Relaxed structures: Fm-3m Ag(111) on Pnna GeAsSe(001)

14 cells of Ag(111) on 2 of GeAsSe(001), with [1-21] along [100]; the film is strained by +1.8% and +0.8% in the plane and −0.9% along its normal. The learned potential PET-MAD placed the film on the substrate, for up to three pairs of terminations. DFT then relaxed up to 6 Å on each side of the interface, with the rest of the substrate held and the rest of the film rigid, and the same atoms of each slab alone.

The interface (Ag70As32Ge32Se32), relaxed in r2SCAN+rVV10:
166
Lattice="5.0911 0 0 0 20.3777 0 0 0 46.08" pbc="T T F"
Se 4.739 1.583 6.59
Se 2.9 8.609 6.588
Se 4.739 11.772 6.59
Se 2.9 18.798 6.588
As 2.148 4.232 6.866
As 0.402 5.965 6.864
As 2.148 14.42 6.866
As 0.402 16.154 6.864
Ge 3.823 0 8.072
Ge 3.823 10.189 8.072
Ge 1.03 2.556 8.264
Ge 1.521 7.64 8.266
Ge 1.03 12.745 8.264
Ge 1.521 17.829 8.266
Ge 3.821 5.096 8.468
Ge 3.821 15.285 8.468
As 2.145 0.879 9.664
As 0.406 9.315 9.67
As 2.145 11.068 9.664
As 0.406 19.503 9.67
Se 4.718 3.491 9.944
Se 2.925 6.698 9.944
Se 4.718 13.68 9.944
Se 2.925 16.887 9.944
Se 2.181 3.502 12.567
Se 0.365 6.687 12.567
Se 2.181 13.691 12.567
Se 0.365 16.875 12.567
As 4.691 0.873 12.802
As 2.945 9.316 12.802
As 4.691 11.062 12.802
As 2.945 19.505 12.802
Ge 1.273 5.094 14.053
Ge 1.273 15.283 14.053
Ge 3.595 2.547 14.228
Ge 4.041 7.642 14.228
Ge 3.595 12.736 14.228
Ge 4.041 17.831 14.228
Ge 1.273 0 14.404
Ge 1.273 10.189 14.404
As 4.691 4.222 15.655
As 2.945 5.967 15.655
As 4.691 14.411 15.655
As 2.945 16.156 15.655
Se 2.181 1.592 15.89
Se 0.365 8.597 15.89
Se 2.181 11.781 15.89
Se 0.365 18.785 15.89
Se 4.726 1.592 18.488
Se 2.91 8.597 18.488
Se 4.726 11.781 18.488
Se 2.91 18.785 18.488
As 2.146 4.222 18.723
As 0.4 5.967 18.723
As 2.146 14.411 18.723
As 0.4 16.156 18.723
Ge 3.818 0 19.974
Ge 3.818 10.189 19.974
Ge 1.05 2.547 20.15
Ge 1.496 7.642 20.15
Ge 1.05 12.736 20.15
Ge 1.496 17.831 20.15
Ge 3.818 5.094 20.326
Ge 3.818 15.283 20.326
As 2.146 0.873 21.576
As 0.4 9.316 21.576
As 2.146 11.062 21.576
As 0.4 19.505 21.576
Se 4.726 3.502 21.811
Se 2.91 6.687 21.811
Se 4.726 13.691 21.811
Se 2.91 16.875 21.811
Se 2.223 3.578 24.418
Se 0.322 6.594 24.378
Se 2.193 13.68 24.444
As 2.975 9.313 24.532
As 4.695 11.069 24.546
Se 0.368 16.883 24.453
As 4.676 0.887 24.584
As 2.961 19.509 24.583
Ge 1.284 15.279 25.932
Ge 1.261 5.1 25.963
Ge 3.996 7.605 25.995
Ge 1.27 0.004 26.148
Ge 3.636 2.587 26.054
Ge 1.29 10.175 26.105
Ge 3.635 12.701 26.073
Ge 4.019 17.849 26.091
As 4.707 14.406 27.547
Se 2.071 1.68 27.648
As 4.685 4.241 27.627
As 2.937 6 27.593
Se 0.459 8.509 27.589
As 2.959 16.119 27.559
Se 2.22 11.663 27.752
Se 0.38 18.839 27.773
Ag 2.639 1.319 30.244
Ag 0.06 2.809 30.182
Ag 2.613 4.237 30.231
Ag 0.118 5.702 30.217
Ag 2.655 7.138 30.162
Ag 0.076 8.623 30.243
Ag 2.645 10.066 30.219
Ag 0.086 11.53 30.25
Ag 0.098 14.423 30.192
Ag 2.597 15.908 30.209
Ag 0.068 20.265 30.232
Ag 2.651 13.01 30.258
Ag 0.061 17.319 30.254
Ag 2.629 18.795 30.251
Ag 4.326 1.344 32.509
Ag 1.767 2.794 32.52
Ag 4.326 4.245 32.532
Ag 1.784 5.706 32.524
Ag 4.324 7.149 32.511
Ag 1.793 8.6 32.499
Ag 4.327 10.064 32.531
Ag 1.786 11.515 32.538
Ag 4.333 12.983 32.533
Ag 1.768 14.44 32.517
Ag 4.311 15.877 32.522
Ag 1.774 17.34 32.539
Ag 4.321 18.8 32.539
Ag 1.773 20.258 32.528
Ag 0.911 1.331 34.842
Ag 3.457 2.787 34.842
Ag 0.911 4.242 34.842
Ag 3.457 5.698 34.842
Ag 0.911 7.153 34.842
Ag 3.457 8.609 34.842
Ag 0.911 10.064 34.842
Ag 3.457 11.52 34.842
Ag 0.911 12.976 34.842
Ag 3.457 14.431 34.842
Ag 0.911 15.887 34.842
Ag 3.457 17.342 34.842
Ag 0.911 18.798 34.842
Ag 3.457 20.253 34.842
Ag 2.606 1.328 37.167
Ag 0.06 2.783 37.167
Ag 2.606 4.239 37.167
Ag 0.06 5.694 37.167
Ag 2.606 7.15 37.167
Ag 0.06 8.606 37.167
Ag 2.606 10.061 37.167
Ag 0.06 11.517 37.167
Ag 2.606 12.972 37.167
Ag 0.06 14.428 37.167
Ag 2.606 15.883 37.167
Ag 0.06 17.339 37.167
Ag 2.606 18.794 37.167
Ag 0.06 20.25 37.167
Ag 4.299 1.331 39.5
Ag 1.753 2.786 39.5
Ag 4.299 4.242 39.5
Ag 1.753 5.697 39.5
Ag 4.299 7.153 39.5
Ag 1.753 8.608 39.5
Ag 4.299 10.064 39.5
Ag 1.753 11.52 39.5
Ag 4.299 12.975 39.5
Ag 1.753 14.431 39.5
Ag 4.299 15.886 39.5
Ag 1.753 17.342 39.5
Ag 4.299 18.797 39.5
Ag 1.753 20.253 39.5

The strained slab of Fm-3m Ag(111) alone (Ag70), relaxed in r2SCAN+rVV10:
70
Lattice="5.0911 0 0 0 20.3777 0 0 0 22.4" pbc="T T F"
Ag 2.634 1.33 6.544
Ag 0.087 2.789 6.546
Ag 2.635 4.242 6.545
Ag 0.092 5.701 6.545
Ag 2.639 7.155 6.545
Ag 0.094 8.612 6.545
Ag 2.642 10.066 6.544
Ag 0.095 11.523 6.544
Ag 2.639 12.975 6.545
Ag 0.09 14.434 6.547
Ag 2.635 15.886 6.544
Ag 0.088 17.343 6.546
Ag 2.633 18.799 6.548
Ag 0.09 20.254 6.547
Ag 4.322 1.332 8.878
Ag 1.776 2.785 8.877
Ag 4.321 4.245 8.879
Ag 1.782 5.694 8.876
Ag 4.329 7.154 8.878
Ag 1.781 8.607 8.878
Ag 4.326 10.063 8.877
Ag 1.78 11.519 8.877
Ag 4.327 12.974 8.877
Ag 1.779 14.429 8.879
Ag 4.323 15.885 8.879
Ag 1.777 17.34 8.878
Ag 4.324 18.797 8.879
Ag 1.777 20.253 8.88
Ag 0.917 1.33 11.197
Ag 3.463 2.785 11.197
Ag 0.917 4.241 11.197
Ag 3.463 5.697 11.197
Ag 0.917 7.152 11.197
Ag 3.463 8.608 11.197
Ag 0.917 10.063 11.197
Ag 3.463 11.519 11.197
Ag 0.917 12.974 11.197
Ag 3.463 14.43 11.197
Ag 0.917 15.885 11.197
Ag 3.463 17.341 11.197
Ag 0.917 18.797 11.197
Ag 3.463 20.252 11.197
Ag 2.612 1.327 13.523
Ag 0.066 2.782 13.523
Ag 2.612 4.238 13.523
Ag 0.066 5.693 13.523
Ag 2.612 7.149 13.523
Ag 0.066 8.604 13.523
Ag 2.612 10.06 13.523
Ag 0.066 11.515 13.523
Ag 2.612 12.971 13.523
Ag 0.066 14.427 13.523
Ag 2.612 15.882 13.523
Ag 0.066 17.338 13.523
Ag 2.612 18.793 13.523
Ag 0.066 20.249 13.523
Ag 4.305 1.33 15.856
Ag 1.76 2.785 15.856
Ag 4.305 4.241 15.856
Ag 1.76 5.696 15.856
Ag 4.305 7.152 15.856
Ag 1.76 8.607 15.856
Ag 4.305 10.063 15.856
Ag 1.76 11.518 15.856
Ag 4.305 12.974 15.856
Ag 1.76 14.43 15.856
Ag 4.305 15.885 15.856
Ag 1.76 17.341 15.856
Ag 4.305 18.796 15.856
Ag 1.76 20.252 15.856
